Relaxed crystal structures

SnSe3 (I4/mmm), relaxed in r2SCAN+rVV10:
{"group": "I4/mmm", "cell": {"a": 3.883, "c": 12.959}, "sites": [["Sn", "2a", 0, 0, 0], ["Se", "2b", 0, 0, 0.5], ["Se", "4e", 0, 0, 0.232]]}

SnSe3 (P21/m), relaxed in r2SCAN+rVV10:
{"group": "P2_1/m", "cell": {"a": 7.063, "b": 3.885, "c": 7.794, "beta": 97.4}, "sites": [["Sn", "2e", 0.1833, 0.25, 0.6575], ["Se", "2e", 0.7932, 0.25, 0.5866], ["Se", "2e", 0.539, 0.25, 0.1256], ["Se", "2e", 0.8633, 0.25, 0.0662]]}

SnSe3 (C2/m), relaxed in r2SCAN+rVV10:
{"group": "C2/m", "cell": {"a": 5.913, "b": 13.646, "c": 7.092, "beta": 103.97}, "sites": [["Sn", "4i", 0.1157, 0, 0.3028], ["Se", "4i", 0.3098, 0, 0.6677], ["Se", "8j", 0.1861, 0.1509, 0.1074]]}

SnSe3 (P-3m1), relaxed in r2SCAN+rVV10:
{"group": "P-3m1", "cell": {"a": 3.805, "c": 24.674}, "sites": [["Se", "1a", 0, 0, 0], ["Se", "2d", "1/3", "2/3", 0.062], ["Sn", "2c", 0, 0, 0.2464], ["Se", "2d", "1/3", "2/3", 0.3106], ["Se", "2d", "1/3", "2/3", 0.8179], ["Sn", "1b", 0, 0, 0.5], ["Se", "2d", "1/3", "2/3", 0.5642]]}

SnSe3 (P1), relaxed in r2SCAN+rVV10:
{"group": "P1", "cell": {"a": 10.055, "b": 3.864, "c": 17.013, "alpha": 97.07, "beta": 88.01, "gamma": 100.11}, "sites": [["Sn", "1a", 0, 0, 0], ["Sn", "1a", 0.3336, 0.6665, 0.0071], ["Sn", "1a", 0.6666, 0.3359, 0.0015], ["Se", "1a", 0.1047, 0.6028, 0.0953], ["Se", "1a", 0.4451, 0.2728, 0.0986], ["Se", "1a", 0.7764, 0.9405, 0.0937], ["Se", "1a", 0.2289, 0.061, 0.9116], ["Se", "1a", 0.5538, 0.7294, 0.91], ["Se", "1a", 0.8912, 0.3966, 0.9064], ["Sn", "1a", -0.0094, 0.1933, 0.3695], ["Sn", "1a", 0.3229, 0.8595, 0.3671], ["Sn", "1a", 0.6576, 0.5302, 0.3731], ["Se", "1a", 0.1011, 0.7935, 0.4615], ["Se", "1a", 0.4285, 0.4669, 0.4622], ["Se", "1a", 0.7683, 1.1385, 0.4657], ["Se", "1a", 0.2141, 0.2526, 0.2741], ["Se", "1a", 0.5516, 0.9252, 0.2785], ["Se", "1a", 0.8794, 0.5903, 0.2776], ["Se", "1a", 0.0014, 0.323, 0.6373], ["Se", "1a", 0.1526, 0.2701, 0.7372], ["Se", "1a", 0.3153, 0.9403, 0.6766], ["Se", "1a", 0.5136, 0.3281, 0.6411], ["Se", "1a", 0.6568, 0.2564, 0.7439], ["Se", "1a", 0.8164, 0.9155, 0.6833]]}

SnSe3 (P1), relaxed in r2SCAN+rVV10:
{"group": "P1", "cell": {"a": 10.066, "b": 3.862, "c": 49.801, "alpha": 90.13, "beta": 90.57, "gamma": 99.93}, "sites": [["Sn", "1a", 0, 0, 0], ["Sn", "1a", 0.334, 0.663, 0.002], ["Sn", "1a", 0.6666, 0.3352, -0.0002], ["Se", "1a", 0.1092, 0.5542, 0.0321], ["Se", "1a", 0.4492, 0.2219, 0.0328], ["Se", "1a", 0.779, 0.8911, 0.0313], ["Se", "1a", 0.2246, 0.1064, 0.9698], ["Se", "1a", 0.5502, 0.7761, 0.9688], ["Se", "1a", 0.8885, 0.4452, 0.968], ["Sn", "1a", 0.0068, 0.0027, 0.1251], ["Sn", "1a", 0.3402, 0.6695, 0.1251], ["Sn", "1a", 0.6736, 0.3361, 0.1253], ["Se", "1a", 0.1194, 0.5591, 0.1566], ["Se", "1a", 0.4524, 0.2256, 0.1567], ["Se", "1a", 0.7864, 0.8926, 0.1568], ["Se", "1a", 0.2277, 0.1131, 0.0935], ["Se", "1a", 0.5615, 0.7799, 0.0936], ["Se", "1a", 0.8939, 0.4463, 0.0935], ["Sn", "1a", 0.0125, 0.0054, 0.2499], ["Sn", "1a", 0.3458, 0.672, 0.2498], ["Sn", "1a", 0.6792, 0.3387, 0.2498], ["Se", "1a", 0.1252, 0.5618, 0.2814], ["Se", "1a", 0.4584, 0.2284, 0.2814], ["Se", "1a", 0.7917, 0.8951, 0.2814], ["Se", "1a", 0.2331, 0.1156, 0.2183], ["Se", "1a", 0.5666, 0.7823, 0.2183], ["Se", "1a", 0.8999, 0.449, 0.2183], ["Sn", "1a", 0.0185, 0.0082, 0.3746], ["Sn", "1a", 0.3518, 0.6749, 0.3745], ["Sn", "1a", 0.6851, 0.3416, 0.3745], ["Se", "1a", 0.1311, 0.5646, 0.4061], ["Se", "1a", 0.4645, 0.2313, 0.4061], ["Se", "1a", 0.7977, 0.898, 0.4061], ["Se", "1a", 0.2392, 0.1185, 0.343], ["Se", "1a", 0.5725, 0.7851, 0.343], ["Se", "1a", 0.9059, 0.4518, 0.343], ["Sn", "1a", 0.0244, 0.0111, 0.4992], ["Sn", "1a", 0.3578, 0.6778, 0.4994], ["Sn", "1a", 0.6912, 0.3446, 0.4992], ["Se", "1a", 0.1366, 0.567, 0.5308], ["Se", "1a", 0.4708, 0.2344, 0.5309], ["Se", "1a", 0.8038, 0.9012, 0.5307], ["Se", "1a", 0.2455, 0.1215, 0.4677], ["Se", "1a", 0.5782, 0.7879, 0.4677], ["Se", "1a", 0.9117, 0.4548, 0.4676], ["Sn", "1a", 0.0305, 0.0148, 0.6237], ["Sn", "1a", 0.3626, 0.6823, 0.6229], ["Sn", "1a", 0.6977, 0.3494, 0.6248], ["Se", "1a", 0.1444, 0.5678, 0.6549], ["Se", "1a", 0.4725, 0.2408, 0.6551], ["Se", "1a", 0.8124, 0.9095, 0.6562], ["Se", "1a", 0.2503, 0.1234, 0.5914], ["Se", "1a", 0.5874, 0.793, 0.5928], ["Se", "1a", 0.9157, 0.4589, 0.5925], ["Se", "1a", 0.0688, 1.03, 0.7156], ["Se", "1a", 0.2273, 0.9211, 0.7488], ["Se", "1a", 0.3855, 0.6217, 0.7273], ["Se", "1a", 0.5796, 1.0301, 0.7146], ["Se", "1a", 0.7228, 0.9089, 0.7505], ["Se", "1a", 0.8852, 0.6017, 0.731], ["Se", "1a", 0.0419, 0.278, 0.7957], ["Se", "1a", 0.1921, 0.1654, 0.8307], ["Se", "1a", 0.3549, 0.8548, 0.8118], ["Se", "1a", 0.5392, 0.2754, 0.7953], ["Se", "1a", 0.691, 0.169, 0.8302], ["Se", "1a", 0.8553, 0.8594, 0.8116], ["Se", "1a", 1.007, 0.5318, 0.8755], ["Se", "1a", 0.1546, 0.4226, 0.911], ["Se", "1a", 0.3201, 0.1165, 0.893], ["Se", "1a", 0.5093, 0.5344, 0.8782], ["Se", "1a", 0.6643, 0.4212, 0.912], ["Se", "1a", 0.8223, 0.1097, 0.8916]]}

SnSe3 (P2), relaxed in r2SCAN+rVV10:
{"group": "P2", "cell": {"a": 17.272, "b": 3.849, "c": 19.807, "beta": 92.62}, "sites": [["Sn", "2e", 0.3136, 0, 0.1591], ["Sn", "2e", 0.3142, 0.5022, 0.3262], ["Sn", "2e", 0.3216, 0.4986, 0.993], ["Sn", "2e", 0.323, 0.5032, 0.6601], ["Sn", "2e", 0.3238, 0.0008, 0.8269], ["Sn", "2e", 0.3239, 0.0056, 0.4938], ["Se", "1a", 0, 0.8353, 0], ["Se", "1b", 0, 0.8121, 0.5], ["Se", "2e", 0.0185, 0.8661, 0.7486], ["Se", "2e", 0.0355, 0.4401, 0.4091], ["Se", "2e", 0.0436, 0.4952, 0.1738], ["Se", "2e", 0.0506, 0.4588, 0.9155], ["Se", "2e", 0.0728, 0.4854, 0.6671], ["Se", "2e", 0.2218, 0.0013, 0.2672], ["Se", "2e", 0.2249, 0.4978, 0.0971], ["Se", "2e", 0.2298, 0.504, 0.4375], ["Se", "2e", 0.231, 0.0003, 0.9333], ["Se", "2e", 0.2319, 0.007, 0.6006], ["Se", "2e", 0.2321, 0.5005, 0.7682], ["Se", "2e", 0.4045, 0.5009, 0.2184], ["Se", "2e", 0.4082, 0.0032, 0.3827], ["Se", "2e", 0.4103, 0.9983, 0.0543], ["Se", "2e", 0.4144, 0.0016, 0.7192], ["Se", "2e", 0.4145, 0.5005, 0.8862], ["Se", "2e", 0.4153, 0.5062, 0.5528]]}

SnSe3 (Pnma), relaxed in r2SCAN+rVV10:
{"group": "Pnma", "cell": {"a": 11.562, "b": 3.937, "c": 9.981}, "sites": [["Sn", "4c", 0.1399, 0.25, 0.0093], ["Se", "4c", 0.3342, 0.25, 0.152], ["Se", "4c", 0.2541, 0.75, 0.8614], ["Se", "4c", 0.0408, 0.75, 0.1611]]}

SnSe3 (P1), relaxed in r2SCAN+rVV10:
{"group": "P1", "cell": {"a": 6.625, "b": 7.594, "c": 26.658, "alpha": 88.68, "beta": 92.93, "gamma": 90.24}, "sites": [["Sn", "1a", 0, 0, 0], ["Sn", "1a", 0.0002, 0.5009, 0], ["Sn", "1a", 0.5, 0.251, 0.0003], ["Sn", "1a", 0.5001, 0.7525, 0.0001], ["Se", "1a", 0.3442, -0.0037, 0.0599], ["Se", "1a", 0.3457, 0.4965, 0.0592], ["Se", "1a", 0.8455, 0.2463, 0.0594], ["Se", "1a", 0.8453, 0.7462, 0.0594], ["Se", "1a", 0.6518, 0.0077, 0.9409], ["Se", "1a", 0.6579, 0.5075, 0.9404], ["Se", "1a", 0.1544, 0.2542, 0.9407], ["Se", "1a", 0.1567, 0.7552, 0.9405], ["Sn", "1a", 0.0465, -0.0183, 0.2348], ["Sn", "1a", 0.0465, 0.4817, 0.2349], ["Sn", "1a", 0.5465, 0.2317, 0.2348], ["Sn", "1a", 0.5465, 0.7317, 0.2349], ["Se", "1a", 0.3919, -0.023, 0.2943], ["Se", "1a", 0.3918, 0.4769, 0.2943], ["Se", "1a", 0.8918, 0.2267, 0.2943], ["Se", "1a", 0.8918, 0.7267, 0.2943], ["Se", "1a", 0.7013, -0.0135, 0.1755], ["Se", "1a", 0.7011, 0.4866, 0.1755], ["Se", "1a", 0.2011, 0.2367, 0.1755], ["Se", "1a", 0.2011, 0.7365, 0.1755], ["Sn", "1a", 0.0932, -0.0381, 0.47], ["Sn", "1a", 0.0936, 0.4627, 0.4692], ["Sn", "1a", 0.5938, 0.2136, 0.4696], ["Sn", "1a", 0.5932, 0.7122, 0.4694], ["Se", "1a", 0.4417, -0.0399, 0.5289], ["Se", "1a", 0.4345, 0.4602, 0.529], ["Se", "1a", 0.9393, 0.2063, 0.5293], ["Se", "1a", 0.9375, 0.7046, 0.5292], ["Se", "1a", 0.749, -0.033, 0.4104], ["Se", "1a", 0.7475, 0.4665, 0.4101], ["Se", "1a", 0.248, 0.2167, 0.4103], ["Se", "1a", 0.2478, 0.7194, 0.4101], ["Se", "1a", 0.2715, 0.173, 0.6648], ["Se", "1a", 0.6117, 0.1972, 0.6995], ["Se", "1a", 0.7645, 0.3897, 0.6421], ["Se", "1a", 0.765, 0.6803, 0.672], ["Se", "1a", 0.1081, 0.7013, 0.703], ["Se", "1a", 0.2558, 0.877, 0.6402], ["Se", "1a", 0.0251, 0.3679, 0.7966], ["Se", "1a", 0.3487, 0.4163, 0.8347], ["Se", "1a", 0.5299, 0.5714, 0.7725], ["Se", "1a", 0.54, 0.8689, 0.7987], ["Se", "1a", 0.8786, 0.9009, 0.8295], ["Se", "1a", 0.04, 0.0728, 0.7681]]}

SnSe3 (P1), relaxed in r2SCAN+rVV10:
{"group": "P1", "cell": {"a": 10.147, "b": 10.138, "c": 17.929, "alpha": 101.41, "beta": 91.19, "gamma": 120.02}, "sites": [["Sn", "1a", 0, 0, 0], ["Sn", "1a", 0.1426, 0.4288, 0.0014], ["Sn", "1a", 0.2874, 0.858, 0.0028], ["Sn", "1a", 0.4293, 0.2864, 0.002], ["Sn", "1a", 0.5726, 0.7152, 0.0009], ["Sn", "1a", 0.7151, 0.1432, 0.0003], ["Sn", "1a", 0.8581, 0.5721, -0.0012], ["Se", "1a", 0.2156, 0.2822, 0.0916], ["Se", "1a", 0.3599, 0.7112, 0.0922], ["Se", "1a", 0.5043, 0.1414, 0.0921], ["Se", "1a", 0.6468, 0.5696, 0.0906], ["Se", "1a", 0.7891, 0.9978, 0.0911], ["Se", "1a", 0.9296, 0.4261, 0.0906], ["Se", "1a", 0.072, 0.8535, 0.0909], ["Se", "1a", 0.7836, 0.7187, 0.9088], ["Se", "1a", 0.6395, 0.2892, 0.9097], ["Se", "1a", 0.4987, 0.8604, 0.911], ["Se", "1a", 0.3539, 0.4311, 0.9112], ["Se", "1a", 0.2157, 0.003, 0.9117], ["Se", "1a", 0.0728, 0.5755, 0.9102], ["Se", "1a", 0.9276, 0.1462, 0.9095], ["Sn", "1a", 0.1021, 0.1768, 0.3595], ["Sn", "1a", 0.2449, 0.605, 0.3585], ["Sn", "1a", 0.3865, 1.0322, 0.3568], ["Sn", "1a", 0.5294, 0.4614, 0.3566], ["Sn", "1a", 0.6735, 0.8898, 0.3565], ["Sn", "1a", 0.8165, 0.3174, 0.3559], ["Sn", "1a", 0.9587, 0.7482, 0.3599], ["Se", "1a", 0.3188, 0.4615, 0.4488], ["Se", "1a", 0.4638, 0.8889, 0.4474], ["Se", "1a", 0.6037, 0.3128, 0.4456], ["Se", "1a", 0.7433, 0.7416, 0.4485], ["Se", "1a", 0.8876, 1.172, 0.4486], ["Se", "1a", 1.0305, 0.5997, 0.449], ["Se", "1a", 0.1757, 1.0327, 0.4499], ["Se", "1a", 0.8868, 0.8935, 0.2682], ["Se", "1a", 0.7441, 0.4668, 0.2672], ["Se", "1a", 0.5998, 1.0354, 0.2659], ["Se", "1a", 0.456, 0.6073, 0.2665], ["Se", "1a", 0.3124, 0.1788, 0.2672], ["Se", "1a", 0.1698, 0.7502, 0.2683], ["Se", "1a", 1.0296, 0.3218, 0.2674], ["Se", "1a", 0.1004, 0.0265, 0.739], ["Se", "1a", 0.1311, 0.8109, 0.696], ["Se", "1a", 0.303, 0.8914, 0.604], ["Se", "1a", 0.5204, 0.123, 0.6699], ["Se", "1a", 0.6437, 0.0418, 0.7494], ["Se", "1a", 0.6909, 0.8642, 0.668], ["Se", "1a", 0.9414, 1.0071, 0.6358], ["Se", "1a", 0.9281, 0.3218, 0.6909], ["Se", "1a", 0.1274, 0.4729, 0.6271], ["Se", "1a", 0.3462, 0.6172, 0.7215], ["Se", "1a", 0.4105, 0.4261, 0.7248], ["Se", "1a", 0.4975, 0.391, 0.6071], ["Se", "1a", 0.7704, 0.5618, 0.6382], ["Se", "1a", 0.837, 0.4939, 0.7432]]}

SnSe3 (P1), relaxed in r2SCAN+rVV10:
{"group": "P1", "cell": {"a": 13.902, "b": 6.655, "c": 34.186, "alpha": 92.73, "beta": 87.05, "gamma": 136.32}, "sites": [["Sn", "1a", 0, 0, 0], ["Sn", "1a", 0.2, 0.8006, -0.0001], ["Sn", "1a", 0.4006, 0.6012, 0.0001], ["Sn", "1a", 0.6006, 0.403, 0], ["Sn", "1a", 0.8, 0.2013, 0], ["Se", "1a", -0.0033, 0.6736, 0.046], ["Se", "1a", 0.1965, 0.4733, 0.0459], ["Se", "1a", 0.396, 0.2727, 0.046], ["Se", "1a", 0.5967, 0.0746, 0.046], ["Se", "1a", 0.7957, 0.8716, 0.0461], ["Se", "1a", 0.0026, 0.3242, 0.9541], ["Se", "1a", 0.2037, 0.1277, 0.9537], ["Se", "1a", 0.4052, 0.9313, 0.9542], ["Se", "1a", 0.6034, 0.7303, 0.9538], ["Se", "1a", 0.8041, 0.5292, 0.9536], ["Sn", "1a", -0.0152, 0.0221, 0.1816], ["Sn", "1a", 0.1848, 0.8222, 0.1816], ["Sn", "1a", 0.3848, 0.6222, 0.1816], ["Sn", "1a", 0.5848, 0.4221, 0.1816], ["Sn", "1a", 0.7848, 0.2221, 0.1816], ["Se", "1a", -0.019, 0.6942, 0.2276], ["Se", "1a", 0.1809, 0.4942, 0.2276], ["Se", "1a", 0.3809, 0.2941, 0.2276], ["Se", "1a", 0.5809, 0.0942, 0.2276], ["Se", "1a", 0.7809, 0.8942, 0.2276], ["Se", "1a", -0.0114, 0.3499, 0.1356], ["Se", "1a", 0.1887, 0.1502, 0.1356], ["Se", "1a", 0.3887, 0.9502, 0.1356], ["Se", "1a", 0.5887, 0.7501, 0.1356], ["Se", "1a", 0.7888, 0.5501, 0.1356], ["Sn", "1a", -0.0306, 0.0433, 0.3635], ["Sn", "1a", 0.1693, 0.8432, 0.3634], ["Sn", "1a", 0.3693, 0.6433, 0.3635], ["Sn", "1a", 0.5693, 0.4433, 0.3635], ["Sn", "1a", 0.7694, 0.2434, 0.3634], ["Se", "1a", -0.0344, 0.7153, 0.4095], ["Se", "1a", 0.1654, 0.5153, 0.4095], ["Se", "1a", 0.3653, 0.3151, 0.4095], ["Se", "1a", 0.5654, 0.1155, 0.4095], ["Se", "1a", 0.7654, 0.9155, 0.4095], ["Se", "1a", -0.0268, 0.3711, 0.3174], ["Se", "1a", 0.1733, 0.1714, 0.3174], ["Se", "1a", 0.3733, 0.9714, 0.3174], ["Se", "1a", 0.5732, 0.7712, 0.3174], ["Se", "1a", 0.7733, 0.5713, 0.3174], ["Sn", "1a", -0.0468, 0.0629, 0.5456], ["Sn", "1a", 0.1533, 0.8638, 0.5453], ["Sn", "1a", 0.3545, 0.6661, 0.5452], ["Sn", "1a", 0.5551, 0.4658, 0.5446], ["Sn", "1a", 0.7537, 0.265, 0.5446], ["Se", "1a", -0.0506, 0.7315, 0.5912], ["Se", "1a", 0.1516, 0.5387, 0.5918], ["Se", "1a", 0.3509, 0.3407, 0.5909], ["Se", "1a", 0.5522, 0.1412, 0.5912], ["Se", "1a", 0.7476, 0.9319, 0.5912], ["Se", "1a", -0.0418, 0.3908, 0.4993], ["Se", "1a", 0.1572, 0.1924, 0.4995], ["Se", "1a", 0.3572, 0.9917, 0.4993], ["Se", "1a", 0.5575, 0.7928, 0.4988], ["Se", "1a", 0.7593, 0.595, 0.4986], ["Se", "1a", 0.1188, 0.3468, 0.7115], ["Se", "1a", 0.0879, 0.9813, 0.7376], ["Se", "1a", 0.1347, 0.8377, 0.6822], ["Se", "1a", 0.3785, 0.2091, 0.6804], ["Se", "1a", 0.4242, 0.0724, 0.7325], ["Se", "1a", 0.4755, 0.849, 0.6965], ["Se", "1a", 0.714, 0.2532, 0.6842], ["Se", "1a", 0.7983, 0.2242, 0.7394], ["Se", "1a", 0.7482, 0.8132, 0.7188], ["Se", "1a", 0.9257, 1.0526, 0.6707], ["Se", "1a", 0.2481, 0.5545, 0.868], ["Se", "1a", 0.2202, 0.1776, 0.8433], ["Se", "1a", 0.3877, 0.4427, 0.7926], ["Se", "1a", 0.5813, 0.7323, 0.8349], ["Se", "1a", 0.5405, 0.3571, 0.8617], ["Se", "1a", 0.6431, 0.2959, 0.8132], ["Se", "1a", 0.8731, 0.6348, 0.8352], ["Se", "1a", 0.8873, 0.3565, 0.8682], ["Se", "1a", 0.9431, 0.2207, 0.8141], ["Se", "1a", 0.1862, 0.6302, 0.8127]]}

SnSe3 (C2), relaxed in r2SCAN+rVV10:
{"group": "C2", "cell": {"a": 11.471, "b": 6.608, "c": 36.087, "beta": 91.19}, "sites": [["Sn", "4c", 0.0662, 0.0004, 0.2388], ["Sn", "4c", 0.0775, 0.6682, 0.4117], ["Sn", "4c", 0.0891, 0.1681, 0.5883], ["Sn", "4c", 0.1012, 0.5013, 0.7613], ["Sn", "4c", 0.2324, 0.5, 0.2388], ["Sn", "4c", 0.2442, 0.1682, 0.4116], ["Se", "4c", 0.0639, 0.3342, 0.195], ["Se", "4c", 0.0687, 0.6668, 0.2825], ["Se", "4c", 0.0746, 0.3343, 0.3679], ["Se", "4c", 0.0805, 0.0027, 0.4554], ["Se", "4c", 0.0863, 0.5028, 0.5446], ["Se", "4c", 0.0843, 0.0953, 0.1068], ["Se", "4c", 0.092, 0.8345, 0.6321], ["Se", "4c", 0.0979, 0.1675, 0.7177], ["Se", "4c", 0.104, 0.8328, 0.8051], ["Se", "4c", 0.1015, 0.5862, 0.9533], ["Se", "4c", 0.1002, 0.6575, 0.0451], ["Se", "4c", 0.1022, 0.0117, 0.0438], ["Se", "4c", 0.1169, 0.159, 0.8891], ["Se", "4c", 0.1225, 0.5134, 0.8898], ["Se", "4c", 0.2284, 0.8341, 0.1949], ["Se", "4c", 0.2356, 0.1671, 0.2827], ["Se", "4c", 0.2414, 0.8343, 0.3679], ["Se", "4c", 0.247, 0.5026, 0.4554]]}

SnSe5 (P-1), no spin, relaxed in r2SCAN+rVV10:
{"group": "P-1", "cell": {"a": 3.97, "b": 6.988, "c": 11.831, "alpha": 86.04, "beta": 84.27, "gamma": 105.86}, "sites": [["Sn", "2i", 0.7257, 0.0388, 0.1371], ["Se", "2i", 0.5992, 0.9229, 0.3615], ["Se", "2i", 0.8145, 0.6396, 0.3631], ["Se", "2i", 0.6771, 0.649, 0.6399], ["Se", "2i", 0.6303, 0.675, 0.8407], ["Se", "2i", 0.1177, 0.7856, 0.0807]]}
